Relaxed point defects in InGa5S2Se4 (Cm)

Each is one defect in a periodic cell, named by the atoms that it adds and removes. Nearby atoms may have rearranged, and its site needn't be the most stable one. Unless it was free, the lattice is the bulk crystal's, which may come from another functional.

One In vacancy (Ga20In3S8Se16, charge +1, atomic moments summing to 1.3 μB), loosely relaxed in r2SCAN+rVV10:
47
Lattice="-8.2685 5.6106 -0.0348 -2.1165 3.7404 9.4956 8.2685 9.351 0.0348" pbc="T T T"
S -5.612 7.348 0.689
S 2.747 9.327 0.739
S 2.706 13.19 0.666
S 2.722 5.599 0.766
In 1.096 3.635 0.92
In 1.029 7.47 0.928
In 1.131 11.302 0.861
Ga -4.799 7.425 2.751
Ga 3.454 13.116 2.755
Ga 3.501 9.3 2.929
Ga -4.772 11.223 2.911
Se -3.206 5.577 3.111
Se -3.249 9.299 3.111
Se 5.02 11.239 3.136
Se -3.142 13.065 3.07
Se 0.033 14.975 3.335
Se 0.101 3.756 3.444
Se 0.052 7.469 3.446
Se 0.114 11.196 3.376
Ga 1.31 13.159 4.149
Ga -6.95 7.42 4.166
Ga 1.456 9.323 4.233
Ga 1.468 5.64 4.272
Ga -3.368 5.671 5.522
Ga -3.4 9.362 5.532
Ga 4.877 11.174 5.544
Ga -3.4 13.08 5.486
Se -2.022 7.51 6.399
Se -2.047 11.234 6.387
Se -2.035 14.951 6.36
Se -2.029 3.744 6.463
Se -6.994 7.508 6.637
Se 1.299 13.117 6.617
Se 1.229 9.361 6.689
Se -7.022 11.251 6.692
Ga -5.433 5.667 6.756
Ga -5.426 9.395 6.82
Ga 2.809 11.186 6.782
Ga -5.426 13.105 6.796
Ga 4.819 13.095 8.382
Ga -2.967 7.543 8.707
Ga -3.022 11.235 8.689
Ga -2.957 14.917 8.673
S -4.461 13.107 8.932
S -4.485 5.633 8.972
S -4.46 9.357 8.955
S 3.786 11.202 8.996

One In vacancy (Ga20In3S8Se16, charge +3), loosely relaxed in r2SCAN+rVV10:
47
Lattice="-8.2685 5.6106 -0.0348 -2.1165 3.7404 9.4956 8.2685 9.351 0.0348" pbc="T T T"
S -5.65 7.302 0.615
S 2.648 13.221 0.673
S 2.728 5.595 0.767
S 2.734 9.349 0.789
In 1.129 3.646 0.886
In 1.026 7.47 0.931
In 1.126 11.29 0.894
Ga -4.23 3.7 2.248
Ga -4.235 7.468 2.212
Ga -4.793 11.231 2.906
Se -2.961 5.579 3.047
Ga 3.468 9.298 2.964
Se -3.147 9.37 3.092
Se 5.146 11.14 3.138
Se -3.172 13.076 3.074
Se 1.046 14.97 3.164
Se 0.073 3.76 3.438
Se 0.032 11.198 3.415
Se 0.07 7.479 3.456
Ga 1.478 5.657 4.313
Ga 1.444 9.334 4.301
Ga -7.49 7.452 4.513
Ga 0.723 13.132 4.544
Ga -3.437 5.674 5.487
Ga -3.455 9.307 5.525
Ga -3.476 13.066 5.481
Ga 4.791 11.216 5.551
Se -2.092 14.972 6.313
Se -2.1 3.766 6.446
Se -2.054 7.477 6.364
Se -2.117 11.207 6.362
Ga -5.52 5.673 6.737
Se 1.151 9.358 6.736
Se -7.066 11.255 6.705
Se -7.117 7.518 6.844
Ga -5.481 9.413 6.823
Ga 2.736 11.161 6.828
Ga -5.475 13.12 6.826
Se 1.177 13.118 6.873
Ga 4.767 13.092 8.379
Ga -2.967 7.53 8.683
Ga -3.022 11.236 8.68
Ga -2.958 14.924 8.679
S -4.514 5.654 8.932
S -4.469 9.348 8.938
S -4.457 13.114 8.938
S 3.77 11.19 9.011

One In vacancy (Ga20In3S8Se16, charge -1), relaxed in r2SCAN+rVV10:
47
Lattice="-8.2685 5.6106 -0.0348 -2.1165 3.7404 9.4956 8.2685 9.351 0.0348" pbc="T T T"
S -5.53 7.412 0.661
S 2.808 13.096 0.682
S 2.698 5.609 0.774
S 2.711 9.327 0.779
In 1.117 3.586 0.929
In 1.135 11.358 0.921
In 1.012 7.474 0.952
Ga -4.847 7.408 2.803
Ga 3.432 13.123 2.836
Ga -4.766 11.19 2.915
Ga 3.516 9.337 2.953
Se -3.153 5.587 3.067
Se -3.203 9.306 3.079
Se 5.079 11.229 3.126
Se -3.162 13.059 3.076
Se 0.077 3.736 3.431
Se 0.085 11.213 3.411
Se -0.077 14.963 3.438
Se 0.073 7.477 3.467
Ga -6.887 7.367 4.12
Ga 1.381 13.214 4.126
Ga 1.463 5.595 4.242
Ga 1.46 9.367 4.228
Ga -3.425 5.67 5.449
Ga -3.433 9.353 5.477
Ga 4.872 11.17 5.515
Ga -3.395 13.085 5.489
Se -2.046 3.754 6.436
Se -2.062 7.499 6.373
Se -2.07 11.217 6.392
Se -2.045 14.954 6.388
Se -7.033 7.506 6.639
Ga -5.472 5.667 6.739
Se 1.246 9.366 6.697
Se -7.014 11.246 6.66
Se 1.269 13.117 6.664
Ga -5.447 9.355 6.789
Ga 2.807 11.228 6.768
Ga -5.423 13.102 6.789
Ga 4.837 13.115 8.37
Ga -2.949 7.54 8.705
Ga -3.03 11.231 8.694
Ga -2.938 14.922 8.701
S -4.46 9.352 8.927
S -4.46 13.111 8.931
S -4.479 5.639 8.956
S 3.803 11.224 8.991

One In vacancy (Ga20In3S8Se16, charge -3), relaxed in r2SCAN+rVV10:
47
Lattice="-8.2685 5.6106 -0.0348 -2.1165 3.7404 9.4956 8.2685 9.351 0.0348" pbc="T T T"
S -5.488 7.477 0.609
S 2.681 5.628 0.74
S 2.703 13.122 0.697
In 1.077 3.599 0.834
S 2.679 9.358 0.768
In 0.998 7.492 0.903
In 1.036 11.363 0.882
Ga -4.874 7.394 2.768
Ga 3.412 13.109 2.826
Ga 3.498 9.365 2.936
Ga -4.787 11.198 2.879
Se -3.197 5.589 3.039
Se -3.23 9.311 3.05
Se 5.061 11.222 3.111
Se -3.189 13.069 3.062
Se 0.069 3.724 3.342
Se 0.064 7.478 3.426
Se 0.069 11.217 3.427
Se -0.073 14.939 3.494
Ga -6.895 7.374 4.107
Ga 1.431 5.572 4.188
Ga 1.453 9.376 4.218
Ga 1.403 13.195 4.191
Ga -3.383 5.53 5.477
Ga -3.439 9.334 5.455
Ga 4.909 11.289 5.55
Ga -3.412 13.111 5.482
Se -1.975 3.748 6.321
Se -2.094 7.496 6.349
Se -2.087 11.22 6.356
Se -2.094 14.953 6.416
Se -7.006 7.493 6.592
Se -7.049 11.244 6.603
Ga -5.467 9.355 6.747
Se 1.261 9.383 6.657
Se 1.277 13.11 6.69
Ga -5.389 5.624 6.813
Ga -5.457 13.102 6.751
Ga 2.891 11.27 6.862
Ga -3.058 11.221 8.648
Ga -3.056 7.47 8.672
Ga -3.088 14.971 8.704
S -4.505 5.713 8.929
S -4.485 9.375 8.882
S -4.501 13.054 8.893
S 3.726 11.123 8.993
Ga 5.656 13.1 9.214

One In vacancy (Ga20In3S8Se16, charge +2, atomic moments summing to 0.6 μB), loosely relaxed in r2SCAN+rVV10:
47
Lattice="-8.2685 5.6106 -0.0348 -2.1165 3.7404 9.4956 8.2685 9.351 0.0348" pbc="T T T"
S 2.736 13.067 0.338
S -5.508 7.371 0.716
S 2.731 5.637 0.772
S 2.645 9.321 0.824
In 1.099 11.316 0.827
In 1.157 3.632 0.852
In 0.964 7.439 0.959
Ga -4.866 4.14 2.35
Ga -4.44 7.623 2.627
Ga -4.741 11.31 2.902
Se -3.052 5.627 3.023
Ga 3.357 9.377 3.003
Se -3.041 9.505 3.089
Se -3.191 13.225 3.109
Se 1.237 14.663 3.145
Se 4.652 11.466 3.175
Se 0.22 3.578 3.401
Se -0.009 11.147 3.403
Se 0.002 7.372 3.479
Ga -6.514 7.51 4.173
Ga 1.476 5.568 4.265
Ga 1.347 9.243 4.327
Ga 0.767 12.956 4.652
Ga -3.392 5.607 5.451
Ga -3.383 9.395 5.505
Ga -3.493 13.114 5.513
Ga 4.707 11.259 5.573
Se -2.069 7.473 6.331
Se -2.139 15.021 6.307
Se -2.048 3.704 6.432
Se -2.089 11.287 6.421
Se -6.972 7.464 6.546
Se -7.062 11.18 6.689
Ga -5.444 5.61 6.754
Se 1.115 9.323 6.776
Ga -5.421 9.372 6.794
Ga -5.515 13.07 6.827
Ga 2.709 11.139 6.923
Se 1.156 13.109 6.97
Ga 4.83 13.059 8.372
Ga -2.948 7.51 8.659
Ga -3.075 11.22 8.709
Ga -3.015 14.898 8.671
S -4.464 5.608 8.947
S -4.47 9.307 8.921
S -4.515 13.09 8.944
S 3.775 11.191 9.072

One Ga vacancy (Ga19In4S8Se16, charge +1, atomic moments summing to 1.3 μB), relaxed in r2SCAN+rVV10:
47
Lattice="-8.2685 5.6106 -0.0348 -2.1165 3.7404 9.4956 8.2685 9.351 0.0348" pbc="T T T"
S 2.685 5.578 0.726
S 2.713 9.347 0.701
S -5.552 7.447 0.811
S 2.673 13.134 0.809
In 1.002 3.695 0.938
In -7.307 5.639 0.918
In 1.016 7.473 0.891
In 1.015 11.216 0.862
Ga 3.48 9.32 2.892
Ga -4.787 11.192 2.877
Ga -4.875 7.486 3.037
Se 5.024 11.238 3.049
Ga 3.357 13.049 3.028
Se -3.184 13.058 3.011
Se -3.222 9.296 3.078
Se 0.035 3.759 3.428
Se 0.067 7.462 3.411
Se 0.009 11.166 3.37
Se -0.032 14.97 3.427
Se -3.385 5.574 3.478
Ga 1.452 5.614 4.231
Ga 1.44 9.346 4.2
Ga -6.952 7.479 4.291
Ga 1.264 13.069 4.279
Ga -3.43 13.082 5.429
Ga -3.399 9.351 5.504
Ga 4.872 11.244 5.486
Ga -3.045 5.618 5.909
Se -2.12 14.959 6.326
Se -1.819 3.577 6.36
Se -1.818 7.649 6.359
Se -2.087 11.249 6.363
Se 1.293 9.412 6.647
Se 1.195 13.144 6.644
Se -7.012 7.464 6.67
Se -6.993 11.237 6.651
Ga -5.463 9.296 6.803
Ga 2.802 11.359 6.774
Ga -5.441 13.121 6.758
S -4.263 5.61 7.938
Ga -2.953 7.511 8.58
Ga 5.303 13.064 8.61
Ga -3.057 14.977 8.629
Ga -3.051 11.234 8.661
S -4.444 9.318 8.921
S 3.806 11.266 8.899
S -4.489 13.104 8.897

One Ga vacancy (Ga19In4S8Se16, charge +3), loosely relaxed in r2SCAN+rVV10:
47
Lattice="-8.2685 5.6106 -0.0348 -2.1165 3.7404 9.4956 8.2685 9.351 0.0348" pbc="T T T"
S -5.557 7.558 0.631
S 2.786 13.044 0.641
In -7.114 5.606 0.73
S 2.697 5.629 0.738
S 2.745 9.276 0.66
In 1 3.788 0.879
In 1.11 11.188 0.91
In 0.983 7.482 0.969
Se -3.042 5.604 2.628
Ga -4.67 7.378 2.79
Ga 3.587 9.221 2.828
Ga 3.708 13.117 2.812
Se 5.226 11.096 2.916
Ga -4.787 11.231 2.887
Se -3.067 12.986 3.073
Se -3.249 9.33 3.212
Se 0.181 14.951 3.289
Se 0.103 3.777 3.445
Se 0.215 11.293 3.433
Se 0.039 7.602 3.511
Ga -6.768 7.502 4.093
Ga 1.581 9.413 4.145
Ga 1.635 13.165 4.114
Ga 1.42 5.723 4.214
Ga 5.61 10.889 5.223
Ga -3.345 12.889 5.478
Ga -3.597 9.253 5.594
Se -3.132 6.938 6.332
Se 5.026 12.874 6.277
Se -2.102 10.973 6.475
Se -1.933 14.729 6.49
Se -7.125 7.633 6.583
Se 1.608 9.636 6.584
Se 1.44 13.407 6.56
Se 1.153 5.857 6.678
Ga -5.347 13.178 6.792
Ga -5.681 9.555 6.914
Ga -5.368 5.999 6.996
Ga 2.964 11.596 7.052
Ga -3.203 7.456 8.784
Ga -3.091 11.206 8.76
Ga 5.157 13.057 8.822
Ga -3.048 14.93 8.801
S -4.63 9.388 8.997
S -4.501 13.097 8.958
S -4.613 5.559 9.13
S 3.762 11.173 9.153

One Ga vacancy (Ga19In4S8Se16, charge -1), relaxed in r2SCAN+rVV10:
47
Lattice="-8.2685 5.6106 -0.0348 -2.1165 3.7404 9.4956 8.2685 9.351 0.0348" pbc="T T T"
S 2.679 5.575 0.738
S 2.73 9.351 0.718
S -5.558 7.461 0.808
S 2.718 13.129 0.819
In -7.276 5.619 0.931
In 1.022 7.485 0.866
In 1.036 11.233 0.863
In 0.981 3.695 0.951
Ga 3.49 9.352 2.913
Ga -4.802 11.183 2.897
Se 5.084 11.231 3.022
Se -3.202 13.058 3.006
Ga -4.933 7.527 3.062
Se -3.219 9.299 3.051
Ga 3.348 13.008 3.062
Se -0.006 11.171 3.347
Se -0.018 3.777 3.417
Se 0.088 7.471 3.39
Se 0.024 14.953 3.444
Se -3.444 5.597 3.507
Ga 1.429 5.593 4.237
Ga 1.436 9.377 4.197
Ga 1.321 13.049 4.339
Ga -6.949 7.506 4.354
Ga -3.411 13.084 5.431
Ga -3.468 9.362 5.481
Ga 4.861 11.217 5.47
Ga -3.17 5.603 5.936
Se -1.87 3.616 6.332
Se -1.896 7.629 6.34
Se -2.085 11.221 6.326
Se -2.055 14.951 6.297
Se 1.301 9.398 6.641
Se -6.994 11.253 6.65
Se -7.027 7.466 6.707
Ga 2.808 11.361 6.742
Ga -5.432 13.122 6.717
Se 1.247 13.129 6.682
Ga -5.504 9.254 6.782
S -4.259 5.605 8.042
Ga -2.959 7.517 8.587
Ga -3.037 11.231 8.618
Ga 5.339 13.06 8.616
Ga -3 14.978 8.589
S -4.443 9.341 8.906
S 3.847 11.241 8.871
S -4.454 13.116 8.86

One Ga vacancy (Ga19In4S8Se16, charge -3), relaxed in r2SCAN+rVV10:
47
Lattice="-8.2685 5.6106 -0.0348 -2.1165 3.7404 9.4956 8.2685 9.351 0.0348" pbc="T T T"
In 0.416 7.498 0.368
S 2.744 9.346 0.682
S 2.722 13.117 0.749
S 2.653 5.629 0.76
S -5.554 7.486 0.754
In 1.067 11.166 0.827
In 1.011 3.792 0.914
In -7.249 5.623 0.853
Ga -4.749 7.488 2.932
Ga 3.425 9.276 2.852
Ga -4.837 11.218 2.865
Ga 3.514 13.077 2.928
Se -3.156 5.593 3.084
Se -3.194 9.345 3.112
Se 5.067 11.181 3.079
Se -3.205 13.065 3.055
Se 0.104 11.209 3.342
Se 0.088 14.964 3.417
Se 0.092 3.732 3.472
Se -0.027 7.451 3.539
Ga -6.788 7.495 4.214
Ga 1.41 9.272 4.184
Ga 1.456 13.064 4.19
Ga 1.44 5.681 4.277
Ga -3.38 5.641 5.506
Ga 4.858 11.203 5.495
Ga -3.335 12.979 5.531
Ga -3.307 9.458 5.581
Se -1.864 11.238 6.27
Se -2.053 3.738 6.352
Se -2.076 14.982 6.368
Se -2.07 7.477 6.469
Se -6.968 7.507 6.639
Se 1.284 9.362 6.643
Se 1.245 13.111 6.635
Se -6.947 11.24 6.714
Ga -5.427 5.614 6.761
Ga 2.828 11.223 6.779
Ga -5.312 9.395 6.917
Ga -5.328 13.109 6.891
Ga -3.119 7.489 8.742
Ga 5.237 13.089 8.672
Ga -3.077 14.953 8.678
S -4.489 5.538 8.906
S 3.798 11.275 8.915
S -4.572 9.182 9.046
S -4.534 13.273 9.003

One Ga vacancy (Ga19In4S8Se16, charge +2, atomic moments summing to 0.7 μB), loosely relaxed in r2SCAN+rVV10:
47
Lattice="-8.2685 5.6106 -0.0348 -2.1165 3.7404 9.4956 8.2685 9.351 0.0348" pbc="T T T"
S 2.687 5.623 0.747
S -5.552 7.55 0.666
S 2.738 9.285 0.669
S 2.795 13.059 0.682
In -7.113 5.612 0.757
In 0.99 3.776 0.877
In 1.109 11.202 0.917
In 0.972 7.477 0.961
Se -3.076 5.618 2.843
Ga -4.684 7.413 2.843
Ga 3.586 9.228 2.838
Se 5.23 11.108 2.907
Ga -4.784 11.183 2.896
Ga 3.688 13.123 2.868
Se -3.181 9.327 3.129
Se -3.09 12.983 3.06
Se 0.186 14.956 3.311
Se 0.088 3.77 3.442
Se 0.19 11.287 3.436
Se 0.061 7.594 3.506
Ga -6.757 7.521 4.133
Ga 1.581 9.42 4.144
Ga 1.617 13.147 4.138
Ga 1.436 5.705 4.232
Ga 5.646 10.89 5.204
Ga -3.639 9.282 5.505
Ga -3.357 12.87 5.467
Se -3.116 6.952 6.302
Se 5.004 12.852 6.269
Se -2.08 10.974 6.437
Se -1.938 14.72 6.478
Se -7.134 7.631 6.609
Se 1.6 9.626 6.586
Se 1.439 13.414 6.589
Se 1.112 5.856 6.681
Ga -5.647 9.565 6.832
Ga -5.364 13.15 6.77
Ga -5.349 6.019 6.977
Ga 2.942 11.586 7.069
Ga -3.194 7.491 8.743
Ga -3.083 11.18 8.72
Ga 5.177 13.061 8.808
Ga -3.045 14.923 8.791
S -4.624 9.393 8.949
S -4.491 13.088 8.928
S -4.588 5.567 9.107
S 3.773 11.173 9.156

One Ga vacancy (Ga19In4S8Se16, charge -2, atomic moments summing to 0.6 μB), relaxed in r2SCAN+rVV10:
47
Lattice="-8.2685 5.6106 -0.0348 -2.1165 3.7404 9.4956 8.2685 9.351 0.0348" pbc="T T T"
S 2.614 5.619 0.74
S -5.539 7.485 0.736
In 0.765 7.469 0.727
S 2.644 9.312 0.695
S 2.726 13.099 0.733
In -7.243 5.618 0.838
In 1.001 11.233 0.836
In 0.973 3.71 0.897
Ga -4.751 7.49 2.925
Ga 3.437 9.273 2.887
Ga -4.832 11.23 2.89
Ga 3.506 13.083 2.917
Se -3.161 5.597 3.064
Se -3.21 9.375 3.103
Se 5.05 11.168 3.05
Se -3.201 13.059 3.064
Se -0.024 7.474 3.438
Se 0.076 11.228 3.361
Se 0.079 14.967 3.402
Se 0.082 3.733 3.461
Ga -6.792 7.49 4.21
Ga 1.404 9.326 4.186
Ga 1.452 13.084 4.19
Ga 1.429 5.655 4.269
Ga -3.397 5.629 5.484
Ga 4.852 11.197 5.481
Ga -3.297 9.472 5.595
Ga -3.302 12.973 5.568
Se -2.061 3.732 6.33
Se -1.839 11.23 6.338
Se -2.067 7.467 6.424
Se -2.07 14.992 6.372
Se -6.969 7.523 6.634
Se 1.291 9.335 6.629
Se 1.227 13.115 6.628
Ga -5.442 5.617 6.747
Se -6.975 11.248 6.689
Ga 2.813 11.233 6.761
Ga -5.316 9.406 6.914
Ga -5.317 13.083 6.896
Ga -3.129 7.487 8.699
Ga 5.233 13.087 8.651
Ga -3.114 14.956 8.663
S -4.493 5.541 8.885
S 3.778 11.28 8.898
S -4.523 9.218 9.036
S -4.529 13.248 9.017

One Se vacancy (Ga20In4S8Se15, charge +2), relaxed in r2SCAN+rVV10:
47
Lattice="-8.2685 5.6106 -0.0348 -2.1165 3.7404 9.4956 8.2685 9.351 0.0348" pbc="T T T"
In -7.029 5.609 0.33
S -5.487 7.518 0.69
S 2.771 13.042 0.717
S 2.695 5.612 0.759
S 2.671 9.346 0.753
In 1.002 3.748 0.921
In 0.979 7.469 0.91
In 0.978 11.21 0.92
Ga -4.642 7.426 2.829
Ga 3.468 9.309 2.93
Ga -4.769 11.227 2.897
Ga 3.607 13.105 2.865
Se -3.148 9.35 3.043
Se -3.086 5.576 3.06
Se 5.095 11.166 3.078
Se -3.167 13.087 3.062
Se 0.018 7.47 3.437
Se 0.112 3.653 3.466
Se 0.107 11.289 3.469
Ga 1.451 5.65 4.243
Ga 1.434 9.307 4.255
Ga -6.477 7.838 4.383
Ga 1.774 12.737 4.423
Ga -3.436 5.625 5.49
Ga -3.43 9.349 5.464
Ga 4.774 11.198 5.487
Ga -3.469 13.078 5.476
Se -2.139 3.72 6.344
Se -2.132 14.974 6.346
Se -2.103 7.484 6.38
Se -2.121 11.223 6.368
Se -7.089 7.48 6.682
Se 1.16 9.358 6.698
Se -7.078 11.233 6.652
Se 1.159 13.15 6.711
Ga -5.474 5.63 6.787
Ga -5.477 9.389 6.787
Ga 2.732 11.204 6.829
Ga -5.493 13.11 6.783
Ga 5.098 13.091 8.618
Ga -3.072 14.945 8.648
Ga -3.057 7.494 8.667
Ga -3.07 11.24 8.662
S -4.503 5.613 8.927
S -4.511 9.349 8.897
S 3.744 11.22 8.932
S -4.522 13.099 8.915

One Se vacancy (Ga20In4S8Se15, charge -2), loosely relaxed in r2SCAN+rVV10:
47
Lattice="-8.2685 5.6106 -0.0348 -2.1165 3.7404 9.4956 8.2685 9.351 0.0348" pbc="T T T"
S -5.58 7.487 0.622
In 0.984 3.766 0.749
S 2.723 5.6 0.716
S 2.695 9.293 0.812
S 2.718 13.088 0.77
In -7.268 5.613 0.858
In 0.975 7.4 1
In 1.042 11.194 0.976
Ga -4.795 7.531 2.845
Ga -4.848 11.166 2.936
Se -3.212 5.61 3.02
Ga 3.534 9.239 2.99
Se -3.148 9.324 3.033
Ga 3.513 13.063 2.951
Se 5.088 11.161 3.105
Se -3.129 13.009 3.069
Se -0.031 3.624 3.213
Se 0.116 14.884 3.431
Se 0.128 7.317 3.547
Se 0.15 11.095 3.505
Ga -6.841 7.519 4.159
Ga 1.523 9.176 4.325
Ga 1.488 13.023 4.267
Ga 1.397 5.302 4.41
Ga -3.527 5.672 5.432
Ga -3.536 9.522 5.493
Ga 4.871 11.209 5.534
Ga -3.408 13.099 5.546
Se -2.131 3.831 6.329
Se -2.226 7.563 6.297
Se -1.944 11.242 6.417
Se -1.994 15.022 6.403
Ga -5.699 10.17 6.465
Se -7.005 7.688 6.577
Ga -5.542 5.737 6.747
Se 1.329 9.155 6.748
Se 1.268 13.067 6.704
Ga 2.828 11.119 6.828
Ga -5.396 12.683 6.927
Ga -3.157 7.628 8.585
Ga -2.995 11.192 8.673
Ga 5.2 13.16 8.665
Ga -2.951 15.001 8.679
S -4.564 9.47 8.782
S -4.516 5.672 8.871
S 3.832 11.236 8.947
S -4.316 13.135 8.974

One Se vacancy (Ga20In4S8Se15, charge -4), loosely relaxed in r2SCAN+rVV10:
47
Lattice="-8.2685 5.6106 -0.0348 -2.1165 3.7404 9.4956 8.2685 9.351 0.0348" pbc="T T T"
S 2.701 5.617 0.737
S -5.493 7.524 0.669
S 2.597 9.368 0.814
In 1.053 3.715 0.857
In 0.967 7.453 0.935
S 2.368 13.237 0.851
In 0.833 11.224 0.968
In -7.508 5.882 1.343
Ga -4.884 7.508 2.923
Ga -4.703 11.249 2.892
Se 4.813 11.365 2.922
Ga 3.504 9.27 2.96
Se -3.186 13.08 2.981
Ga 3.141 13.162 3.019
Se -3.353 5.548 3.066
Se -3.15 9.303 3.06
Se 0.034 3.722 3.364
Se 0.107 7.407 3.484
Se 0.012 11.123 3.547
Ga -7.103 7.202 3.975
Ga 1.526 5.523 4.2
Ga 1.509 9.319 4.324
Se -0.711 14.755 4.377
Ga 1.134 13.133 4.457
Ga 4.751 11.103 5.348
Ga -3.458 5.479 5.496
Ga -3.304 9.356 5.491
Ga -2.711 14.481 5.925
Se -2.098 3.609 6.322
Se -2.068 7.354 6.344
Se -2.04 11.169 6.438
Se -7.006 7.493 6.552
Se -6.763 11.294 6.582
Ga -4.904 13.195 6.562
Ga -5.379 9.297 6.683
Se 1.342 9.296 6.736
Ga -5.499 5.576 6.775
Ga 2.806 11.27 6.752
Se 1.157 13.097 6.928
Ga -2.881 14.789 8.411
Ga -3.027 7.415 8.634
Ga -3.025 11.156 8.634
S 3.895 11.117 8.838
Ga 5.307 13.021 8.757
S -4.49 5.598 8.883
S -4.467 9.267 8.87
S -4.416 13.004 8.932

One Se vacancy (Ga20In4S8Se15, charge -5, atomic moments summing to 0.6 μB), loosely relaxed in r2SCAN+rVV10:
47
Lattice="-8.2685 5.6106 -0.0348 -2.1165 3.7404 9.4956 8.2685 9.351 0.0348" pbc="T T T"
S 2.679 5.604 0.703
S -5.456 7.529 0.685
S 2.555 9.386 0.813
In 1.045 3.668 0.87
In 0.957 7.442 0.929
S 2.301 13.279 0.904
In 0.794 11.252 1
In -7.582 5.972 1.384
Ga -4.67 11.241 2.839
Ga 3.494 9.274 2.944
Se 4.78 11.374 2.909
Se -3.198 13.09 2.927
Se -3.339 5.567 3.045
Ga -4.826 7.61 2.956
Se -3.008 9.392 3.037
Ga 3.128 13.212 3.046
Se 0.064 3.687 3.368
Se 0.128 7.375 3.476
Se 0.022 11.136 3.582
Ga -7.035 7.126 4.011
Ga 1.563 5.471 4.166
Ga 1.502 9.303 4.31
Ga 1.129 13.167 4.499
Se -0.762 14.73 4.5
Ga 4.737 11.092 5.331
Ga -3.474 5.495 5.462
Ga -3.257 9.377 5.457
Ga -2.738 14.477 5.967
Se -2.127 3.604 6.227
Se -2.06 7.351 6.337
Se -2.029 11.192 6.457
Se -6.996 7.51 6.606
Ga -5.34 9.276 6.648
Se -6.731 11.272 6.555
Ga -4.924 13.186 6.564
Se 1.313 9.264 6.716
Ga 2.782 11.243 6.731
Ga -5.492 5.592 6.789
Se 1.175 13.099 6.967
Ga -2.926 14.793 8.44
Ga -3.017 7.401 8.631
Ga -3.043 11.149 8.637
Ga 5.348 12.951 8.719
S 3.834 11.07 8.817
S -4.468 5.593 8.874
S -4.462 9.257 8.852
S -4.444 12.987 8.934

One S vacancy (Ga20In4S7Se16, charge -2), loosely relaxed in r2SCAN+rVV10:
47
Lattice="-8.2685 5.6106 -0.0348 -2.1165 3.7404 9.4956 8.2685 9.351 0.0348" pbc="T T T"
S 2.651 5.552 0.713
S -5.71 7.484 0.717
S 2.732 9.375 0.737
In 0.756 3.726 0.834
In -7.506 5.631 0.79
In 1.037 7.476 0.831
S 2.65 13.155 0.775
In 1.014 11.251 0.898
Ga -4.801 11.178 2.845
Ga -4.822 7.439 2.862
Ga 3.519 9.334 2.922
Ga 3.502 13.118 2.937
Se -3.142 5.607 3.045
Se -3.205 9.321 3.014
Se 5.099 11.21 3.041
Se -3.177 13.049 3.024
Se 0.083 7.485 3.35
Se 0.126 11.247 3.442
Se 0.093 3.682 3.493
Se 0.07 14.936 3.499
Ga 1.44 5.596 4.192
Ga 1.468 9.346 4.195
Ga -6.775 7.424 4.288
Ga 1.518 13.149 4.313
Ga -3.406 13.092 5.449
Ga -3.263 5.608 5.533
Ga -3.391 9.324 5.463
Ga 4.926 11.252 5.511
Se -2.057 11.244 6.32
Se -2.04 14.94 6.348
Se -1.942 3.667 6.389
Se -1.957 7.571 6.352
Se 1.251 9.377 6.625
Se -7.048 11.259 6.594
Se -6.864 7.412 6.72
Ga -5.447 9.38 6.747
Ga -5.451 13.104 6.725
Se 1.402 13.184 6.739
Ga 2.86 11.234 6.779
Ga -4.947 5.613 7.302
Ga -3.457 7.364 8.576
Ga -3.036 11.253 8.606
Ga 4.814 13.225 8.6
Ga -3.031 14.931 8.627
S -4.55 9.541 8.885
S 3.734 11.047 8.926
S -4.483 13.092 8.863

One S vacancy (Ga20In4S7Se16, charge -4), loosely relaxed in r2SCAN+rVV10:
47
Lattice="-8.2685 5.6106 -0.0348 -2.1165 3.7404 9.4956 8.2685 9.351 0.0348" pbc="T T T"
S -4.745 3.441 0.531
S 2.665 5.528 0.724
S 2.705 9.448 0.715
S -5.888 7.266 0.774
In 1.107 7.536 0.798
In 1.161 11.828 0.771
In 0.727 3.668 0.87
In 0.522 14.704 0.918
Ga -4.797 11.181 2.839
Ga 3.641 13.054 2.78
Ga -4.874 7.329 2.866
Ga 3.541 9.388 2.857
Se -3.277 9.268 3.008
Se -3.18 13.054 3.002
Se -3.1 5.607 3.093
Se 5.22 11.16 3.181
Se 0.11 7.483 3.316
Se 0.144 11.236 3.285
Se 0.105 3.68 3.581
Se 0.017 14.944 3.614
Ga 1.478 9.384 4.122
Ga 1.56 13.116 4.121
Ga 1.454 5.609 4.201
Ga -6.789 7.39 4.348
Ga -3.4 13.139 5.425
Ga -3.42 9.3 5.471
Ga -3.429 5.688 5.579
Ga 4.925 11.259 5.6
Se -1.96 7.587 6.332
Se -2.076 11.249 6.253
Se -2.046 14.946 6.383
Se -2.118 3.761 6.56
Se 1.224 9.366 6.571
Se -7.027 11.286 6.606
Se 1.357 13.124 6.557
Ga -5.435 13.14 6.718
Se -6.939 7.465 6.771
Ga -5.45 9.381 6.8
Ga 2.831 11.222 6.781
Ga -5.133 5.587 7.369
Ga -3.497 7.323 8.598
Ga -2.985 11.273 8.581
Ga -2.986 14.974 8.696
S -4.456 13.103 8.843
Ga 4.602 13.365 8.782
S -4.509 9.586 8.906
S 3.656 11.059 8.936
